Relaxed structures: Pm-3m MgAg(111) on P4/nmm LaOF(101)

3 cells of MgAg(111) on 2 of LaOF(101), with [11-2] along [010]; the film is strained by +1.5% and +0.9% in the plane and −0.3% along its normal. The learned potential PET-MAD placed the film on the substrate, for up to three pairs of terminations. DFT then relaxed up to 6 Å on each side of the interface, with the rest of the substrate held and the rest of the film rigid, and the same atoms of each slab alone.

The interface (21 Ag, 24 F, 24 La, 21 Mg and 24 O atoms), relaxed in r2SCAN+rVV10:
114
Lattice="-8.1174 0 0 -4.0587 -7.0767 0 0 0 46.08" pbc="T T F"
O -10.146 -5.754 7.035
O -6.087 -5.754 7.035
F -8.113 -2.167 7.051
F -4.054 -2.167 7.051
La -8.114 -6.723 7.717
La -4.055 -6.723 7.717
La -10.148 -3.556 7.924
La -6.089 -3.556 7.924
O -8.116 -4.578 8.675
O -4.058 -4.578 8.675
F -6.087 -1.022 8.707
F -2.028 -1.022 8.707
F -8.115 -6.931 10.278
F -4.056 -6.931 10.278
O -6.088 -3.411 10.293
O -2.029 -3.411 10.293
La -8.117 -4.425 11.028
La -4.059 -4.425 11.028
La -6.092 -1.215 11.247
La -2.033 -1.215 11.247
F -10.147 -5.773 11.975
F -6.088 -5.773 11.975
O -8.117 -2.234 11.975
O -4.059 -2.234 11.975
F -8.117 -4.609 13.637
F -4.059 -4.609 13.637
O -6.088 -1.071 13.637
O -2.029 -1.071 13.637
La -8.117 -2.098 14.357
La -4.059 -2.098 14.357
La -10.147 -5.956 14.58
La -6.088 -5.956 14.58
O -8.117 -6.983 15.3
O -4.059 -6.983 15.3
F -6.088 -3.445 15.3
F -2.029 -3.445 15.3
O -10.147 -5.819 16.962
O -6.088 -5.819 16.962
F -8.117 -2.281 16.962
F -4.059 -2.281 16.962
La -8.117 -6.847 17.682
La -4.059 -6.847 17.682
La -10.147 -3.628 17.905
La -6.088 -3.628 17.905
O -8.117 -4.656 18.625
O -4.059 -4.656 18.625
F -6.088 -1.117 18.625
F -2.029 -1.117 18.625
F -8.117 -7.03 20.287
F -4.059 -7.03 20.287
O -6.088 -3.492 20.287
O -2.029 -3.492 20.287
La -8.112 -4.526 21.017
La -4.061 -4.522 21.021
La -6.09 -1.301 21.221
La -2.033 -1.282 21.214
F -6.094 -5.903 21.851
O -8.127 -2.302 21.937
F -10.128 -5.891 22.004
O -4.062 -2.307 21.977
F -4.24 -4.885 23.544
F -7.765 -4.645 23.561
O -6.108 -1.181 23.625
O -2.035 -1.029 23.62
F -10.171 -3.69 24.026
La -8.157 -2.28 24.271
La -4.012 -2.095 24.312
La -10.304 -6.078 24.536
La -6.079 -6.053 24.643
O -8.226 -6.858 25.317
O -8.156 -0.15 25.377
F -5.646 -3.596 25.476
Mg -8.405 -6.263 27.221
Mg -8.46 -0.794 27.232
Mg -4.821 -3.648 27.293
Ag -9.984 -3.571 27.402
Ag -5.929 -5.913 28.386
Ag -5.902 -1.241 28.359
Mg -7.51 -3.549 28.827
Mg -11.16 -5.73 28.909
Mg -3.077 -1.417 28.89
Ag -8.523 -6.006 30.037
Ag -8.533 -1.116 30.028
Ag -4.665 -3.576 30.061
Mg -9.942 -3.564 30.873
Mg -5.865 -1.2 31.049
Mg -5.87 -5.946 31.072
Ag -11.262 -5.897 31.822
Ag -7.256 -3.56 31.778
Ag -3.157 -1.231 31.824
Mg -8.571 -5.931 32.853
Mg -4.512 -3.572 32.853
Mg -8.571 -1.213 32.853
Ag -5.865 -5.931 33.799
Ag -9.924 -3.572 33.799
Ag -5.865 -1.213 33.799
Mg -11.269 -5.932 34.785
Mg -7.211 -3.573 34.785
Mg -3.152 -1.214 34.785
Ag -8.559 -5.932 35.646
Ag -4.501 -3.573 35.646
Ag -8.559 -1.214 35.646
Mg -5.847 -5.931 36.536
Mg -9.906 -3.572 36.536
Mg -5.847 -1.213 36.536
Ag -11.247 -5.926 37.746
Ag -7.188 -3.567 37.746
Ag -3.13 -1.208 37.746
Mg -8.537 -5.927 38.477
Mg -4.478 -3.568 38.477
Mg -8.537 -1.209 38.477
Ag -5.823 -5.926 39.151
Ag -9.882 -3.568 39.151
Ag -5.823 -1.209 39.151

The strained slab of Pm-3m MgAg(111) alone (21 Ag and 21 Mg atoms), relaxed in r2SCAN+rVV10:
42
Lattice="-8.1174 0 0 -4.0587 -7.0767 0 0 0 25.6" pbc="T T F"
Mg -8.612 -5.915 6.878
Mg -4.553 -3.556 6.878
Mg -8.611 -1.197 6.878
Ag -5.904 -5.914 7.734
Ag -9.962 -3.555 7.734
Ag -5.904 -1.197 7.735
Mg -11.311 -5.913 8.516
Mg -7.252 -3.554 8.515
Mg -3.193 -1.195 8.515
Ag -8.596 -5.916 9.652
Ag -4.538 -3.556 9.651
Ag -8.596 -1.198 9.652
Mg -5.88 -5.923 10.542
Mg -9.939 -3.564 10.542
Mg -5.88 -1.205 10.542
Ag -11.291 -5.914 11.428
Ag -7.233 -3.555 11.428
Ag -3.174 -1.196 11.428
Mg -8.577 -5.92 12.435
Mg -4.518 -3.561 12.435
Mg -8.577 -1.202 12.435
Ag -5.871 -5.92 13.381
Ag -9.93 -3.561 13.381
Ag -5.871 -1.202 13.381
Mg -11.275 -5.921 14.367
Mg -7.216 -3.562 14.367
Mg -3.158 -1.203 14.367
Ag -8.565 -5.921 15.228
Ag -4.506 -3.562 15.228
Ag -8.565 -1.203 15.228
Mg -5.853 -5.92 16.118
Mg -9.911 -3.561 16.118
Mg -5.853 -1.202 16.118
Ag -11.253 -5.915 17.328
Ag -7.194 -3.556 17.328
Ag -3.135 -1.197 17.328
Mg -8.543 -5.916 18.059
Mg -4.484 -3.557 18.059
Mg -8.543 -1.198 18.059
Ag -5.829 -5.916 18.733
Ag -9.887 -3.557 18.733
Ag -5.829 -1.198 18.733

The interface (21 Ag, 24 F, 24 La, 21 Mg and 24 O atoms), relaxed in r2SCAN+rVV10:
114
Lattice="-8.1174 0 0 -4.0587 -7.0767 0 0 0 46.08" pbc="T T F"
O -10.146 -5.754 6.95
O -6.087 -5.754 6.95
F -8.113 -2.167 6.966
F -4.054 -2.167 6.966
La -8.114 -6.723 7.632
La -4.055 -6.723 7.632
La -10.148 -3.556 7.84
La -6.089 -3.556 7.84
O -8.116 -4.578 8.59
O -4.058 -4.578 8.59
F -6.087 -1.022 8.622
F -2.028 -1.022 8.622
F -8.115 -6.931 10.194
F -4.056 -6.931 10.194
O -6.088 -3.411 10.209
O -2.029 -3.411 10.209
La -8.117 -4.425 10.944
La -4.059 -4.425 10.944
La -6.092 -1.215 11.163
La -2.033 -1.215 11.163
F -10.147 -5.773 11.89
F -6.088 -5.773 11.89
O -8.117 -2.234 11.89
O -4.059 -2.234 11.89
F -8.117 -4.609 13.553
F -4.059 -4.609 13.553
O -6.088 -1.071 13.553
O -2.029 -1.071 13.553
La -8.117 -2.098 14.272
La -4.059 -2.098 14.272
La -10.147 -5.956 14.496
La -6.088 -5.956 14.496
O -8.117 -6.983 15.215
O -4.059 -6.983 15.215
F -6.088 -3.445 15.215
F -2.029 -3.445 15.215
O -10.147 -5.819 16.878
O -6.088 -5.819 16.878
F -8.117 -2.281 16.878
F -4.059 -2.281 16.878
La -8.117 -6.847 17.597
La -4.059 -6.847 17.597
La -10.147 -3.628 17.821
La -6.088 -3.628 17.821
O -8.117 -4.656 18.54
O -4.059 -4.656 18.54
F -6.088 -1.117 18.54
F -2.029 -1.117 18.54
F -8.117 -7.03 20.203
F -4.059 -7.03 20.203
O -6.088 -3.492 20.203
O -2.029 -3.492 20.203
La -8.112 -4.521 20.928
La -4.061 -4.523 20.926
La -6.086 -1.296 21.137
La -2.032 -1.295 21.154
F -10.15 -5.862 21.861
F -6.075 -5.874 21.881
O -8.119 -2.323 21.905
O -4.056 -2.326 21.879
F -8.097 -4.813 23.457
F -4.07 -4.735 23.469
O -6.051 -1.106 23.491
O -2.061 -1.103 23.532
La -4.089 -2.205 24.237
La -8.101 -2.174 24.254
La -10.127 -6.01 24.4
La -6.063 -6.082 24.491
F -10.137 -3.556 24.841
F -6.121 -3.6 24.862
O -12.119 -7.024 25.082
O -8.154 -7.056 25.319
Ag -7.283 -0.084 27.253
Mg -4.274 -0.024 27.297
Ag -6.979 -4.549 27.353
Ag -2.83 -2.547 27.364
Mg -4.331 -4.73 28.082
Mg -8.384 -2.369 28.215
Ag -9.667 -4.907 28.584
Ag -5.585 -2.204 28.569
Ag -5.848 -7.055 28.671
Mg -7.065 -0.015 29.886
Mg -6.996 -4.682 29.959
Mg -2.962 -2.4 29.962
Ag -4.306 -0.004 30.504
Ag -4.306 -4.756 30.91
Ag -8.367 -2.375 30.967
Mg -9.693 -4.801 31.667
Mg -5.624 -2.334 31.665
Mg -1.647 -0.026 31.678
Ag -7.001 -4.751 32.726
Ag -2.943 -2.392 32.726
Ag -7.001 -0.033 32.726
Mg -4.295 -4.751 33.672
Mg -8.354 -2.392 33.672
Mg -4.295 -0.033 33.672
Ag -9.704 -4.752 34.61
Ag -5.646 -2.393 34.61
Ag -1.587 -0.034 34.61
Mg -6.994 -4.751 35.519
Mg -2.935 -2.392 35.519
Mg -6.994 -0.034 35.519
Ag -4.284 -4.751 36.461
Ag -8.343 -2.392 36.461
Ag -4.284 -0.033 36.461
Mg -9.69 -4.75 37.465
Mg -5.631 -2.391 37.465
Mg -1.573 -0.032 37.465
Ag -6.978 -4.749 38.285
Ag -2.919 -2.39 38.285
Ag -6.978 -0.031 38.285
Mg -4.272 -4.747 39.224
Mg -8.33 -2.388 39.224
Mg -4.272 -0.029 39.224

The strained slab of Pm-3m MgAg(111) alone (21 Ag and 21 Mg atoms), relaxed in r2SCAN+rVV10:
42
Lattice="-8.1174 0 0 -4.0587 -7.0767 0 0 0 25.6" pbc="T T F"
Ag -7.011 -4.731 6.855
Ag -2.953 -2.373 6.855
Ag -7.01 -0.013 6.854
Mg -8.368 -7.07 7.462
Mg -4.31 -4.712 7.464
Mg -8.369 -2.352 7.463
Ag -5.664 -7.064 8.201
Ag -9.722 -4.705 8.2
Ag -5.663 -2.346 8.2
Mg -11.065 -7.066 9.457
Mg -7.006 -4.707 9.457
Mg -2.947 -2.349 9.457
Ag -8.347 -7.076 10.339
Ag -4.289 -4.717 10.341
Ag -8.348 -2.358 10.34
Mg -9.694 -4.725 11.21
Mg -5.635 -2.365 11.21
Mg -1.577 -0.006 11.21
Ag -6.984 -4.722 12.228
Ag -2.925 -2.363 12.228
Ag -6.984 -0.004 12.228
Mg -4.278 -4.722 13.173
Mg -8.337 -2.363 13.173
Mg -4.278 -0.004 13.173
Ag -9.687 -4.723 14.112
Ag -5.628 -2.364 14.112
Ag -1.569 -0.005 14.112
Mg -6.977 -4.723 15.02
Mg -2.918 -2.364 15.02
Mg -6.977 -0.005 15.02
Ag -4.266 -4.722 15.963
Ag -8.325 -2.363 15.963
Ag -4.267 -0.004 15.963
Mg -9.672 -4.721 16.966
Mg -5.614 -2.362 16.966
Mg -1.555 -0.003 16.966
Ag -6.96 -4.72 17.787
Ag -2.901 -2.361 17.787
Ag -6.96 -0.002 17.787
Mg -4.254 -4.718 18.725
Mg -8.313 -2.359 18.725
Mg -4.254 0 18.725
